Relaxed structures: amorphous Ge50S27Te23

A learned potential made each cell by melting and quenching, and DFT then relaxed it at 0 K.

A cell of the glass, with its volume free (Ge50S27Te23), relaxed in r2SCAN+rVV10:
100
Lattice="13.8012 0 0 0 13.8012 0 0 0 13.8012" pbc="T T T"
Ge 7.014 4.851 0.152
Te 9.565 3.764 0.419
Ge 6.291 13.075 0.573
Ge 0.005 7.139 0.839
S 12.183 8.705 0.888
Ge 8.761 1.31 1.246
Te 4.355 8.218 1.435
Te 8.226 9.774 1.501
Te 2.755 4.736 1.606
S 6.536 1.298 1.721
Te 12.762 2.319 1.865
S 11.532 12.05 1.9
Ge 13.262 13.489 1.935
S 1.271 10.394 1.959
S 3.235 0.074 2.201
Ge 4.525 11.976 2.206
Ge 7.063 4.25 2.623
Ge 13.226 9.385 2.83
S 8.023 6.346 2.96
Ge 1.441 2.894 3.107
S -0.001 7.137 3.128
Ge 3.162 9.903 3.238
S 9.652 0.959 3.381
Ge 4.72 4.558 3.36
Ge 10.703 3.092 3.591
Ge 6.232 7.731 4.071
S 0.161 12.939 4.088
Ge 2.542 0.77 4.294
Te 6.225 11.961 4.288
Ge 2.116 7.186 4.428
S 4.532 2.555 4.539
Te 9.883 11 4.596
Ge 7.473 0.836 4.75
Ge 9.487 5.965 4.834
Te 0.972 4.64 5.124
S 4.913 6.03 5.061
Ge 12.374 9.982 5.197
Te 8.12 3.612 5.519
Ge 12.725 0.139 5.743
S 11.411 7.981 5.696
Ge 4.134 13.007 5.675
Te 11.991 2.641 5.927
S 7.912 7.543 5.996
S 1.057 8.263 6.186
Ge 5.156 9.471 6.341
Ge 10.627 12.729 6.375
S 8.825 0.217 6.843
Ge 4.312 2.991 6.798
Ge 9.349 9.373 6.935
Ge 13.152 6.892 7.067
Te 3.021 11.001 7.075
Ge 1.831 3.424 7.378
Ge 6.381 4.379 7.396
S 0.439 13.694 7.376
Te 5.34 0.669 7.527
Ge 9.587 2.405 7.68
Ge 13.141 10.785 7.787
Te 6.958 10.793 7.902
Ge 7.166 6.707 8.18
Te 4.553 7.471 8.177
S 10.999 11.609 8.275
S 1.777 5.384 8.485
Te 10.459 5.328 8.615
Ge 0.064 1.796 8.651
S 7.359 2.947 8.986
Ge 9.988 7.961 9.159
Te 12.649 8.531 9.39
Ge 4.233 12.066 9.433
Ge 11.377 1.4 9.586
Ge 6.261 8.989 9.859
Ge 8.243 4.76 10.198
Ge 2.406 8.788 10.222
Te 3.587 2.669 10.426
S 1.996 12.489 10.48
Ge 1.567 0.973 10.569
Ge 1.464 4.587 10.663
Ge 12.363 5.422 10.949
S 4.355 10.083 10.852
Te 8.867 0.635 11.133
S 11.813 2.965 11.287
Te 8.046 10.998 11.388
Ge 9.541 3.111 11.659
Te 3.104 6.571 11.74
Ge 9.547 7.773 11.669
S 12.423 12.726 12.192
Te 5.107 13.681 12.154
S 6.285 3.533 12.32
Te 6.964 7.188 12.321
S 1.283 9.703 12.252
S 10.778 6.149 12.544
S 1.059 1.366 12.727
Ge 2.657 11.72 12.749
Ge 4.347 2.358 13.1
Ge 9.658 9.795 13.091
Ge 8.718 13.151 13.44
Ge 6.22 9.672 13.494
Ge 0.538 13.054 13.457
Te 13.667 4.853 13.59
Ge 10.875 11.898 13.555
Ge 2.099 8.115 13.686

A cell of the glass, with its volume free (Ge50S27Te23), relaxed in r2SCAN+rVV10:
100
Lattice="13.8718 0 0 0 13.8718 0 0 0 13.8718" pbc="T T T"
Ge 4.476 8.536 0.133
S 5.029 12.279 0.189
Te 3.791 5.965 0.433
Ge 3.812 0.367 0.533
S 11.621 4.014 0.46
Te 1.478 3.115 0.585
Te 10.752 10.575 0.61
Ge 11.257 7.892 0.672
Ge 9.521 3.532 1.024
Ge 13.496 6.852 1.062
Ge 8.441 5.772 1.194
S 0.838 8.738 1.322
Te 8.104 10.309 1.643
S 4.23 9.434 2.189
S 10.019 6.979 2.261
Te 10.825 0.014 2.378
Ge 0.62 4.872 2.366
S 6.598 6.278 2.406
S 7.105 1.432 2.577
Ge 2.367 8.369 2.938
Te 0.94 0.107 2.982
Ge 9.269 2.045 3.013
Ge 2.841 5.91 3.014
Ge 13.63 11.35 3.242
Ge 6.695 8.411 3.452
S 3.952 2.242 3.799
Te 12.74 3.952 4.052
S 4.579 12.559 4.2
S 12.083 8.546 4.354
Ge 3.058 0.295 4.493
Ge 6.063 1.851 4.514
Te 1.811 10.219 4.795
Ge 11.487 0.226 4.942
Ge 13.608 1.611 4.933
Te 8.918 4.984 4.906
Ge 4.393 5.42 5.031
S 8.704 8.245 5.008
S 12.347 11.919 5.143
Te 8.11 12.048 5.089
Ge 10.094 2.629 5.383
Ge 6.491 4.118 5.423
S 0.75 6.616 5.745
Ge 5.999 13.536 5.699
Te 5.005 7.871 5.772
Ge 13.779 8.651 5.852
Ge 10.592 9.327 5.951
S 2.662 0.271 6.675
S 8.612 1.488 6.885
Te 3.031 4.266 6.915
Ge 9.849 13.332 6.905
Ge 7.571 7.905 7.023
Ge 0.03 12.139 7.023
Ge 0.948 1.84 7.211
Ge 7.404 10.56 7.292
S 5.14 10.692 7.422
Ge 9.203 5.602 7.593
Ge 2.17 6.736 7.64
S 13.143 0.264 7.847
Te 11.551 3.904 7.766
Te 6.646 4.475 8.036
S 11.294 7.812 8.044
Ge 5.524 12.812 8.129
Ge 13.252 8.984 8.323
S 12.391 11.099 8.622
S 7.698 12.33 8.79
Ge 7.391 1.952 8.934
S 0.661 5.845 9.331
Te 2.286 10.822 9.266
Ge 12.157 5.944 9.407
Ge 11.178 1.593 9.661
Ge 6.406 8.114 9.768
Ge 3.726 12.969 9.983
Ge 2.009 1.028 10.129
Ge 13.837 12.112 10.375
Te 4.004 2.775 10.489
Te 4.198 6.849 10.605
Ge 13.856 7.895 10.661
Te 9.223 3.245 10.781
S 7.772 6.498 10.786
Ge 2.417 8.698 10.943
Te 13.345 2.664 11.047
Te 7.168 10.364 11.379
S 6.667 0.169 11.57
Ge 10.641 10.674 11.712
Ge 5.237 12.182 11.853
Ge 11.711 4.799 12.042
Te 10.686 13.441 11.975
Ge 1.953 4.872 12.363
Te 13.269 10.332 12.356
S 10.483 7.386 12.484
Ge 5.094 1.645 12.576
S 13.804 6.188 12.735
S 3.172 9.879 12.732
Te 1.69 13.761 12.658
Ge 8.272 6.998 12.904
Ge 8.411 2.282 13.117
S 6.417 3.317 13.317
Ge 8.309 13.641 13.349
Ge 13.27 1.423 13.499
Ge 6.936 8.975 13.563

A cell of the glass, with its volume free (Ge50S27Te23), relaxed in r2SCAN+rVV10:
100
Lattice="14.0615 0 0 0 14.0615 0 0 0 14.0615" pbc="T T T"
Ge 13.867 0.089 0.062
S 13.157 2.417 0.325
S 6.037 9.035 0.372
Ge 3.576 3.422 0.756
Ge 3.95 9.65 0.858
Te 9.233 4.251 1.055
Ge 7.3 10.505 1.52
Ge 10.274 1.886 1.617
S 2.853 7.961 1.853
S 0.369 10.55 1.853
S 12.603 13.352 2.039
Te 2.221 1.155 2.119
S 5.695 3.433 2.058
Te 11.358 7.946 2.184
Ge 0.099 2.597 2.444
S 2.687 4.879 2.364
Ge 6.171 12.528 2.436
Te 3.706 11.639 2.473
Ge 5.585 1.148 2.901
Te 8.468 0.51 2.999
Ge 12.196 1.233 3.194
Ge 1.389 9.049 3.206
S 8.214 9.344 3.248
S 5.977 6.656 3.336
Ge 10.368 10.34 3.257
Ge 0.423 12.399 3.325
Ge 13.59 7.342 3.461
Ge 4.595 4.803 3.567
Ge 9.412 6.462 3.561
Ge 13.675 4.787 3.688
Te 11.132 4.38 4.351
S 13.157 11.101 4.777
Ge 6.406 10.987 5.185
Ge 5.505 7.413 5.377
Ge 10.965 9.155 5.441
Ge 2.99 11.957 5.418
S 1.157 0.817 5.539
Ge 11.676 0.48 5.552
Te 5.397 1.505 5.636
S 3.293 7.478 5.579
Ge 2.149 9.536 5.599
Ge 9.183 0.5 5.661
S 12.92 7.803 5.66
S 9.624 7.34 5.928
Ge 4.168 3.924 5.968
Te 0.803 4.768 6.044
Ge 7.812 2.6 6.153
S 6.526 9.055 6.439
Ge 12.759 12.488 6.507
Ge 11.551 5.96 6.595
Te 8.616 12.124 6.675
S 4.881 12.19 6.841
Ge 0.359 2.356 6.911
Ge 1.109 13.024 6.927
Te 6.249 5.447 6.973
S 12.194 2.044 7.158
Ge 10.984 10.888 7.28
Ge 1.167 8.516 7.756
Ge 3.841 5.662 8.315
S 7.69 2.484 8.5
S 14.04 10.412 8.489
S 1.628 2.279 8.779
S 3.261 9.51 8.903
Ge 4.938 11.213 8.979
Ge 1.581 0.017 9.114
Ge 9.376 0.894 9.148
Te 9.641 5.712 9.201
S 10.583 10.45 9.447
Ge 4.629 7.794 9.491
Ge 5.904 1.297 9.761
S 4.505 4.112 9.986
S 12.728 7.402 9.987
Ge 12.612 9.661 10.05
Te 6.857 8.999 10.203
Te 7.726 13.096 10.42
Te 3.648 13.169 10.412
Ge 12.239 0.431 10.492
Te 12.985 3.319 10.538
Ge 7.845 6.655 10.851
S 0.258 13.622 10.861
Ge 10.596 4.204 11.073
S 1.833 6.043 11.054
Ge 9.343 2.175 11.336
Ge 6.084 4.916 11.345
Ge 0.151 7.383 11.676
Ge 3.601 7.369 11.713
Te 6.844 2.532 12.175
Te 2.869 9.855 12.499
Te 12.725 10.452 12.493
S 11.761 13.784 12.74
Ge 0.485 3.681 12.8
Te 9.14 7.437 13.005
Ge 8.171 13.264 13.093
Ge 10.638 5.35 13.218
Ge 9.953 0.934 13.374
Te 4.959 5.971 13.472
Ge 0.515 8.941 13.609
Te 13.172 5.821 13.792
Te 9.294 11.094 13.981
Te 5.76 13.436 13.971

A cell of the glass, with its volume free (Ge50S27Te23), relaxed in r2SCAN+rVV10:
100
Lattice="13.8539 0 0 0 13.8539 0 0 0 13.8539" pbc="T T T"
S 4.853 1.225 0.022
Ge 3.514 8.777 0.332
Ge 9.374 3.612 0.505
Te 7.34 9.083 0.928
Ge 0.837 12.365 0.947
S 1.224 8.182 1.036
Ge 1.458 3.079 1.108
Ge 12.133 1.518 1.175
Ge 5.856 4.806 1.299
Ge 4.089 2.915 1.441
Ge 7.757 11.907 1.378
Ge 12.809 5.719 1.722
Te 7.857 1.015 2.101
Te 10.388 11.53 2.164
Te 4.613 12.134 2.323
S 7.918 4.536 2.365
Ge 10.351 0.287 2.583
Te 0.525 0.95 2.685
Te 4.612 6.623 2.737
Te 11.558 7.898 2.825
Te 11.396 3.793 2.938
S 0.127 11.222 2.965
Te 1.226 5.022 3.151
Ge 6.725 8.26 3.287
Ge 0.488 8.845 3.255
Ge 6.126 0.02 4.023
Te 4.382 2.166 3.957
Ge 8.228 6.277 4.017
S 2.966 9.469 4.137
Ge 5.132 10.224 4.128
Ge 2.219 11.745 4.129
Ge 9.13 10.55 4.395
Ge 13.58 3.263 4.622
Ge 10.284 0.278 5.025
Ge 4.576 4.943 5
Ge 10.635 6.626 4.993
S 6.919 5.151 5.504
S 11.159 10.296 5.496
S 8.591 12.648 5.567
Te 9.865 2.698 5.974
Ge 12.514 5.232 5.983
S 12.216 13.636 6.051
Te 0.135 7.374 6.274
Te 4.998 11.65 6.413
S 2.035 4.073 6.482
S 1.785 0.513 6.568
Ge 10.446 8.507 6.628
Te 4.001 7.527 6.82
S 8.196 8.676 6.904
Te 1.19 10.718 7.081
Ge 12.036 1.773 7.509
Ge 7.238 12.621 7.649
Ge 8.028 1.597 7.734
Ge 2.413 2.315 7.732
Ge 8.1 5.56 7.762
Ge 1.789 6.004 8.017
Ge 11.331 12.385 8.056
S 4.614 2.059 8.161
Ge 1.55 13.001 8.348
Ge 3.872 9.818 8.414
Ge 5.891 6.761 8.548
Ge 7.914 10.282 8.515
Te 12.062 4.65 8.584
Ge 11.454 8.699 8.856
S 7.502 3.554 9.03
Ge 13.684 9.684 9.111
Te 10.121 0.708 9.312
S 1.274 2.227 9.624
S 4.398 5.384 9.614
S 3.46 12.643 9.556
Ge 13.304 13.154 9.628
Ge 4.484 0.758 9.972
Te 6.131 9.001 10.062
S 0.726 7.912 10.194
Te 9.938 10.377 10.179
Ge 0.592 4.36 10.279
Te 9.006 6.445 10.321
Ge 11.69 6.701 10.329
S 6.55 0.138 10.525
Ge 9.231 3.741 10.685
S 13.657 11.216 10.749
Ge 2.855 8.607 10.766
Ge 13.554 0.651 11.749
Ge 4.612 5.43 11.815
Ge 3.515 1.695 12.088
Te 12.781 3.149 12.175
S 3.01 3.872 12.369
Ge 5.944 12.771 12.448
S 3.065 6.964 12.526
S 2.598 10.213 12.463
S 7.642 3.596 12.61
S 1.764 0.445 12.725
Ge 12.432 6.201 12.917
Ge 8.775 7.488 12.894
Ge 6.785 5.697 13.018
S 8.091 12.358 12.963
Te 11.876 8.855 13.057
Te 12.293 12.911 13.453
Ge 0.438 9.992 13.619
S 10.2 5.812 13.775

A cell of the glass, with its volume free (Ge50S27Te23), relaxed in r2SCAN+rVV10:
100
Lattice="13.8031 0 0 0 13.8031 0 0 0 13.8031" pbc="T T T"
S 4.855 6.913 0.526
Ge 6.065 4.811 0.699
Te 9.672 9.827 0.898
Ge 4.941 10.495 1.017
Ge 6.559 8.464 1.077
Te 2.118 13.726 1.093
S 8.297 1.558 1.475
Ge 2.812 5.743 1.515
Ge 11.672 8.312 1.482
Ge 0.582 11.511 1.687
Te 11.747 12.65 1.669
Te 10.999 5.885 2.002
Ge 8.509 13.173 2.197
Ge 13.32 1.011 2.288
S 4.306 3.968 2.3
S 0.75 4.105 2.465
S 7.413 5.307 2.6
Te 5.695 12.525 2.557
Te 2.959 10.024 2.818
S 12.891 9.187 3.183
S 11.212 2.333 3.261
Ge 2.632 7.471 3.423
Ge 8.807 2.525 3.54
Ge 12.983 5.372 3.604
Ge 5.637 4.895 3.892
Te 6.679 8.629 4.168
Ge 0.265 7.503 4.307
S 8.189 0.199 4.386
Ge 1.721 3.216 4.365
Ge 3.359 1.208 4.593
S 9.709 10.756 4.733
Te 0.973 13.417 4.66
Ge 4.658 7.012 4.831
Ge 6.162 11.171 4.833
Ge 11.919 11.747 4.9
S 5.8 2.946 4.996
Ge 11.774 3.685 5.025
S 2.334 5.116 5.458
Te 10.498 7.303 5.64
Ge 1.839 10.877 5.652
S 13.732 2.777 5.824
Ge 8.312 12.264 5.821
S 11.352 13.566 6.324
Ge 12.972 8.017 6.527
Te 4.248 11.833 6.505
Ge 8.884 9.329 6.568
S 7.336 5.55 6.783
Ge 13.585 0.407 7.046
S 8.724 2.182 7.048
Ge 6.785 3.366 7.034
Ge 12.498 10.421 7.007
S 2.43 8.504 7.207
Te 3.057 1.491 7.288
Ge 4.335 7.276 7.271
Ge 9.508 5.528 7.404
Ge 10.676 3.296 7.496
Ge 1.898 4.097 7.561
Ge 9.62 13.054 7.986
Te 0.711 11.543 8.246
Te 13.244 6.102 8.289
Te 5.977 8.867 8.61
Te 10.414 10.387 8.615
Ge 5.155 2.422 8.824
Ge 3.271 10.062 8.756
Te 3.965 5.359 8.969
Te 6.354 13.767 9.135
S 9.375 6.72 9.353
Te 0.308 2.753 9.84
S 6.961 3.848 10.443
Ge 0.552 6.989 10.524
Ge 7.516 6.008 10.637
S 2.22 8.516 10.59
Te 10.582 2.911 10.737
Ge 11.129 5.679 10.939
Te 11.983 12.757 10.939
Ge 5.472 7.491 10.953
Ge 6.645 11.181 11.023
Ge 3.692 1.921 11.251
S 12.574 8.251 11.283
Ge 7.512 0.592 11.428
S 2.937 12.082 11.415
Ge 13.68 0.743 11.546
Ge 0.731 4.679 11.615
Ge 9.338 8.889 12.128
S 8.349 12.397 12.112
Ge 8.296 2.908 12.158
Ge 2.132 0.187 12.296
S 6.927 9.107 12.25
Te 3.075 4.134 12.636
Ge 4.844 11.982 12.647
Te 9.051 6.184 12.838
Ge 2.542 9.234 12.862
Te 5.404 0.825 13.134
S 12.91 5.028 13.136
Ge 10.821 0.1 13.174
S 0.479 10.594 13.256
Ge 11.241 3.386 13.406
Ge 13.267 8.546 13.415
S 12.814 1.597 13.507
S 1.32 7.335 13.641

A cell of the glass, with its volume free (Ge50S27Te23), relaxed in r2SCAN+rVV10:
100
Lattice="13.92 0 0 0 13.92 0 0 0 13.92" pbc="T T T"
Ge 3.039 3.641 0.009
Ge 6.419 6.813 0.011
Ge 11.421 13.569 0.038
Te 2.622 10.944 0.223
Ge 1.377 1.362 0.354
Te 13.889 12.75 0.352
S 12.717 3.187 0.453
Ge 4.958 11.952 0.766
Te 5.146 4.81 1.202
Ge 12.466 8.424 1.426
Ge 11.658 4.853 1.631
S 10.795 10.194 1.593
Te 8.453 6.895 1.888
Te 6.523 10.441 2.199
Te 9.895 13.684 2.212
Te 5.128 0.062 2.437
Ge 2.467 9.279 2.426
Ge 2.512 0.68 2.507
S 13.574 5.652 2.52
S 0.112 9.683 2.769
Ge 7.733 4.456 2.911
Ge 13.46 11.938 2.903
Ge 10.953 11.497 3.49
S 13.237 1.266 3.602
Te 2.674 2.859 3.907
Te 10.404 3.898 3.878
S 2.989 10.91 4.049
Ge 1.653 12.763 3.977
Ge 5.503 11.856 4.319
Ge 11.053 1.211 4.396
Ge 4.451 5.996 4.444
S 11.443 7.88 4.592
Ge 0.185 3.016 4.783
Ge 12.981 5.343 4.753
Ge 9.625 9.358 4.819
S 6.822 5.588 4.876
Te 8.262 12.561 5.102
Te 1.259 7.214 5.236
S 4.9 8.302 5.221
Te 6.326 2.264 5.293
Ge 7.23 7.859 5.636
Ge 12.979 8.674 6.065
Ge 0.049 11.067 6.055
Te 2.378 13.721 6.411
S 3.786 4.822 6.549
Ge 8.245 3.877 6.619
Ge 7.518 0.424 6.738
S 9.825 9.667 7.056
S 12.467 12.495 7.151
Ge 7.722 10.62 7.274
Te 13.433 2.588 7.375
Ge 2.599 6.565 7.489
Ge 4.336 8.415 7.515
Ge 3.639 10.941 7.485
Ge 0.098 0.117 7.639
Ge 4.8 2.875 7.591
Te 9.68 1.599 7.661
S 1.372 10.166 7.837
Te 11.047 5.629 7.924
Ge 12.881 7.5 8.272
Te 6.734 7.555 8.282
S 6.775 3.917 8.584
Ge 6.725 13.832 9.05
Ge 0.965 6.379 9.376
Te 8.534 12.017 9.434
Ge 7.759 2.141 9.697
Te 12.104 9.621 9.709
S 3.733 11.104 9.857
S 2.614 2.777 10.108
Ge 1.109 10.668 10.207
Ge 4.677 13.099 10.324
Te 0.339 13.608 10.262
Ge 10.23 5.845 10.397
S 1.99 8.166 10.411
S 4.331 5.685 10.501
Ge 2.728 0.635 10.81
S 11.351 2.256 11.009
Ge 9.432 3.479 11.035
Ge 8.604 7.875 10.967
Ge 0.28 4.541 11.085
S 5.839 2.386 11.407
Ge 4.03 3.761 11.631
S 12.246 6.064 11.642
Ge 12.189 8.357 11.938
Te 6.446 9.857 11.856
Ge 3.389 7.201 11.952
S 7.482 6.089 12.063
S 10.757 12.208 12.333
Ge 5.856 12.375 12.432
S 7.61 13.733 12.72
S 10.097 8.531 12.858
S 3.11 0.403 13.001
Ge 11.232 1.977 13.238
Te 1.529 5.766 13.25
S 13.666 9.086 13.345
Ge 6.352 1.63 13.573
Ge 9.357 10.842 13.65
Te 8.858 3.166 13.661
Ge 4.766 8.725 13.663
Ge 9.953 5.874 13.827
